Relaxed surfaces of In2GeSe4 (C2/m)

Miller indices refer to the conventional cell with roughly a = 14.3 Å, b = 4.1 Å, c = 6.9 Å, beta = 114.3°. A slab's termination, or an adsorbate's site, needn't be the most stable one. Unless it was free, the lattice is the bulk crystal's, which may come from another functional.

A (100) slab (4 Ge, 8 In and 16 Se atoms), relaxed in r2SCAN+rVV10:
28
Lattice="6.7866 0 0 0 7.9862 0 0 0 27.1976" pbc="T T F"
Ge 0.128 0 7.467
Se 2.418 0 8.643
Se 2.359 3.993 8.607
Se 5.963 1.859 8.94
Se 5.963 6.127 8.94
In 3.49 2.086 10.069
In 3.49 5.9 10.069
In 0.392 3.993 10.418
In 0.319 0 10.759
Se 4.827 3.993 11.681
Se 4.67 0 11.948
Se 1.537 2.03 11.989
Se 1.537 5.956 11.989
Ge 3.81 1.887 13.599
Ge 3.81 6.099 13.599
Se 2.949 0 15.25
Se 6.082 2.03 15.209
Se 6.082 5.956 15.209
Se 2.792 3.993 15.517
In 0.514 0 16.439
In 0.441 3.993 16.78
In 4.129 2.086 17.129
In 4.129 5.9 17.129
Se 1.657 1.859 18.258
Se 1.657 6.127 18.258
Se 5.202 0 18.555
Se 5.261 3.993 18.591
Ge 0.704 0 19.731

A (201) slab (4 Ge, 8 In and 16 Se atoms), relaxed in r2SCAN+rVV10 with the first 12 atoms held:
28
Lattice="3.9931 0 0 1.9966 11.6899 0 0 0 27.8661" pbc="T T F"
Se 3.993 1.363 11.098
In 3.993 4.044 11.422
Ge 3.993 11.336 12.067
In 1.997 6.939 12.712
Se 1.997 9.62 13.036
Se 1.997 4.235 13.232
Se 1.997 0.726 14.634
Se 3.993 7.031 14.831
In 3.993 9.712 15.154
Ge 1.997 5.315 15.799
In 3.993 0.917 16.444
Se 3.993 3.598 16.768
Se 3.993 0.753 7.203
Se 1.997 7.539 7.306
In 1.997 9.992 8.097
Ge 3.993 6.134 8.316
In 1.997 1.336 8.983
Se 1.997 3.966 9.386
Se 3.993 10.132 9.738
Se 3.993 6.764 10.866
Se 1.997 9.886 17
Se 1.997 6.519 18.129
Se 1.997 0.995 18.481
In 1.997 3.625 18.883
Ge 1.997 10.517 19.55
In 3.993 6.659 19.77
Se 3.993 9.112 20.56
Se 3.993 4.208 20.663

A (110) slab (4 Ge, 8 In and 16 Se atoms), relaxed in r2SCAN+rVV10:
28
Lattice="6.7866 0 0 -2.9769 6.7317 0 0 0 28.554" pbc="T T F"
Se 5.78 1.123 7.147
Se 1.672 3.91 7.631
In 3.615 2.197 8.025
Ge 3.372 5.673 8.468
Se 2.258 0.244 9.064
In 0.379 2.203 9.324
Se 4.825 3.293 10.111
Se 2.775 6.442 10.826
In 3.447 1.024 11.358
Se 1.436 2.852 11.8
Ge 3.606 4.392 12.312
Se -0.763 5.842 12.817
In 0.358 0.982 13.48
Se 4.726 2.042 13.733
Se 2.893 5.5 14.821
In 0.475 6.56 15.074
Se 1.596 1.7 15.737
Ge 4.013 3.15 16.242
Se -0.603 4.69 16.754
In -2.614 6.517 17.196
Se 4.844 1.1 17.728
Se 2.794 4.249 18.443
In 0.453 5.339 19.23
Se 1.551 0.566 19.49
Ge 4.248 1.869 20.086
In 4.005 5.345 20.529
Se -0.839 3.631 20.923
Se 1.839 6.418 21.407

A (40-1) slab (8 Ge, 16 In and 32 Se atoms), relaxed in r2SCAN+rVV10 with the first 18 atoms held:
56
Lattice="7.9862 0 0 1.9966 12.394 0 0 0 28.4209" pbc="T T F"
Se 3.993 0.651 12.244
Se 7.986 0.651 12.244
Se 3.993 6.731 12.656
Se 7.986 6.731 12.656
In 1.997 8.684 13.482
In 5.99 8.684 13.482
Se 3.993 10.401 14.085
Se 7.986 10.401 14.085
Ge 1.997 0.79 14.21
Ge 5.99 0.79 14.21
Se 1.997 3.572 14.336
Se 5.99 3.572 14.336
In 3.993 5.289 14.939
In 7.986 5.289 14.939
Se 1.997 7.242 15.765
Se 5.99 7.242 15.765
Se 3.993 0.929 16.176
Se 7.986 0.929 16.176
Se 4.015 3.069 7.217
Se 7.978 2.628 7.35
Ge 7.987 0.092 7.508
Se 8.004 6.229 7.916
In 2.002 4.53 8.08
In 5.985 4.575 8.12
Se 3.999 6.612 8.727
Se 5.98 0.127 9.125
Se 2.001 0.164 9.124
In 4.02 2.036 9.84
In 8.006 2.114 10.053
Ge 2.239 6.577 10.612
Se 2.068 3.776 10.651
Se 5.967 3.772 10.664
Ge 5.827 6.614 10.713
Se 2.013 9.394 10.815
Se 5.976 9.39 10.803
In 3.992 11.112 11.409
In 7.986 11.097 11.422
In 1.996 2.876 16.999
In 5.991 2.861 17.012
Se 4.007 4.583 17.618
Se 7.97 4.579 17.606
Ge 4.156 7.359 17.708
Ge 7.743 7.396 17.808
Se 4.016 10.201 17.756
Se 7.915 10.197 17.77
In 1.976 11.859 18.368
In 5.963 11.937 18.581
Se 5.985 1.415 19.297
Se 2.006 1.452 19.296
Se 5.984 7.361 19.694
In 3.997 9.398 20.301
In 7.981 9.443 20.341
Se 1.978 7.744 20.505
Ge 7.986 1.487 20.913
Se 2.004 11.345 21.071
Se 5.967 10.904 21.204
